Relaxed surfaces of AgCuZnSiS4 (Pc)

Miller indices refer to the conventional cell with roughly a = 6.3 Å, b = 6.5 Å, c = 9.9 Å, beta = 129.2°. A slab's termination, or an adsorbate's site, needn't be the most stable one. Unless it was free, the lattice is the bulk crystal's, which may come from another functional.

A (010) slab (4 Ag, 4 Cu, 16 S, 4 Si and 4 Zn atoms), relaxed in r2SCAN:
32
Lattice="6.253 0 0 0.0002 7.7233 0 0 0 25.1054" pbc="T T F"
S 3.929 5.995 7.131
S 3.943 1.748 7.161
S 1.063 7.701 7.773
Zn 6.056 1.862 7.918
Cu 6.01 5.903 7.882
Si 3.224 7.7 8.106
Ag 3.175 3.895 8.301
S 0.642 3.914 8.517
S 3.7 0.064 10.232
Ag 6.248 7.714 10.168
Si 0.038 3.901 10.581
S 4.157 3.862 10.709
Cu 3.11 1.95 11.42
Zn 3.162 5.842 11.406
S 0.818 2.122 11.474
S 0.804 5.653 11.518
S 3.93 1.791 13.587
S 3.945 5.984 13.632
Zn 0.035 1.981 13.7
Cu 6.236 5.811 13.685
S 1.03 0 14.397
Si 3.165 0.039 14.524
S 0.573 3.925 14.874
Ag 3.122 3.853 14.938
S 3.769 0.052 16.588
Ag 0.048 0.033 16.804
Si 0.097 3.838 16.999
Cu 2.883 2.042 17.224
Zn 2.93 5.723 17.187
S 4.19 3.839 17.332
S 0.817 5.61 17.945
S 0.802 2.134 17.974

A (011) slab (6 Ag, 6 Cu, 24 S, 6 Si and 6 Zn atoms), relaxed in r2SCAN with the first 16 atoms held:
48
Lattice="6.253 0 0 0.0002 10.0287 0 0 0 28.2313" pbc="T T F"
Ag 3.088 4.562 12.127
S 0.574 4.657 12.162
Zn 0.005 2.41 12.497
S 3.917 2.189 12.572
Zn 3.132 8.025 13.224
S 0.791 7.911 13.426
Si 0.018 5.953 13.78
S 4.136 6.046 13.928
S 1.009 1.349 14.311
Si 3.145 1.477 14.43
S 3.944 9.56 14.809
Cu 6.228 9.438 14.963
S 0.817 5.218 15.621
Cu 3.101 5.044 15.712
S 3.701 2.825 16.004
Ag 6.215 2.842 16.105
S 0.479 0.63 7.189
S 3.975 8.033 7.592
Ag 2.835 0.196 7.719
Zn 6.062 8.738 8.18
S 0.742 3.878 8.356
Si 0.035 1.933 8.826
S 4.123 1.979 8.894
Zn 2.874 3.861 9.055
S 1.053 7.216 9.303
Si 3.178 7.469 9.481
Cu 0.038 5.298 10.048
S 4.02 5.558 9.955
Cu 3.101 1.026 10.745
S 0.803 1.151 10.655
S 3.712 8.821 11.041
Ag 6.244 8.722 11.162
S 0.595 8.725 17.055
Ag 3.116 8.642 17.164
S 3.921 6.249 17.478
Zn 0.001 6.512 17.488
S 0.875 1.92 18.255
Zn 3.197 2.11 18.254
Si 0.104 10.007 18.754
S 4.212 0.134 18.884
Cu 6.059 3.612 19.182
S 1.008 5.478 19.289
Si 3.183 5.564 19.406
S 3.941 3.612 19.809
Cu 2.989 8.736 20.08
Ag 5.963 7.29 20.599
S 0.918 9.426 20.573
S 3.622 6.808 21.025

A (032) slab (12 Ag, 12 Cu, 48 S, 12 Si and 12 Zn atoms), relaxed in r2SCAN with the first 48 atoms held:
96
Lattice="6.253 0 0 0.0005 26.4678 0 0 0 27.3829" pbc="T T F"
Cu 6.228 3.501 10.931
Zn 0.005 16.761 10.933
Si 0.018 10.151 10.986
S 0.791 12.141 11.003
S 3.917 16.531 10.966
Ag 3.088 18.945 10.97
S 0.575 19.032 11.023
S 4.136 10.214 11.149
S 1.009 15.381 12.518
S 3.701 6.664 12.589
Ag 6.215 6.662 12.692
Cu 3.101 8.898 12.716
S 0.817 9.086 12.658
S 3.944 13.504 12.669
Si 3.145 15.486 12.659
Zn 3.132 22.144 12.692
Zn 0.005 0.147 12.8
Ag 3.088 2.331 12.837
Cu 6.228 13.354 12.798
S 3.918 26.384 12.832
S 0.574 2.418 12.89
Si 0.019 20.004 12.853
S 0.791 21.994 12.87
S 4.136 20.068 13.016
S 1.009 25.235 14.385
S 3.701 16.517 14.456
S 0.817 18.939 14.525
S 3.944 23.357 14.536
Si 3.145 25.339 14.526
Zn 3.132 5.53 14.559
Ag 6.215 16.515 14.558
Cu 3.101 18.751 14.583
Si 0.018 3.39 14.72
S 0.791 5.38 14.737
S 3.917 9.77 14.699
Zn 0.005 10 14.667
Ag 3.088 12.184 14.703
Cu 6.228 23.208 14.665
S 0.575 12.271 14.756
S 4.136 3.453 14.883
S 1.009 8.62 16.252
S 3.701 26.37 16.323
Cu 3.101 2.137 16.449
S 0.817 2.325 16.392
S 3.944 6.743 16.403
Si 3.145 8.725 16.392
Zn 3.132 15.383 16.426
Ag 6.215 26.369 16.425
S 3.957 23.128 7.175
S 0.466 25.809 7.285
Ag 2.811 25.227 7.737
Zn 6.047 23.707 7.838
S 1.042 21.962 8.564
S 3.885 20.116 8.865
Si 3.202 22.08 8.885
S 3.937 6.582 9.046
Si 0.009 0.305 9.129
S 0.706 2.311 9.051
S 0.471 9.216 9.126
S 4.095 0.332 9.214
Cu 5.971 20.47 9.515
Ag 2.831 8.726 9.632
Zn 2.851 2.16 9.672
Zn 6.032 7.148 9.725
S 1.021 5.47 10.586
Ag 6.233 23.118 10.697
S 3.678 23.231 10.675
Si 3.148 5.658 10.79
Cu 3.085 25.48 10.833
S 0.776 25.65 10.782
S 3.977 3.687 10.872
Zn 2.895 12.003 11.501
Cu 6.033 6.869 15.924
S 0.817 15.198 16.517
S 3.894 19.673 16.539
Zn 6.244 19.899 16.574
S 0.581 22.181 16.629
Si 0.041 13.204 16.657
S 4.146 13.319 16.763
Ag 3.132 22.108 16.765
Cu 2.924 11.707 17.689
Cu 6.024 16.738 17.71
Ag 5.936 10.158 17.89
Zn 2.949 24.821 17.854
S 3.583 9.631 18.223
S 0.977 18.541 18.165
S 0.853 12.271 18.326
S 3.888 16.585 18.254
Si 3.155 18.585 18.274
Si 0.127 23.162 18.533
S 0.824 25.175 18.487
S 4.223 23.271 18.861
Cu 2.988 21.554 19.577
Ag 5.933 20.097 19.791
S 3.607 19.472 20.115
S 0.918 22.174 20.186
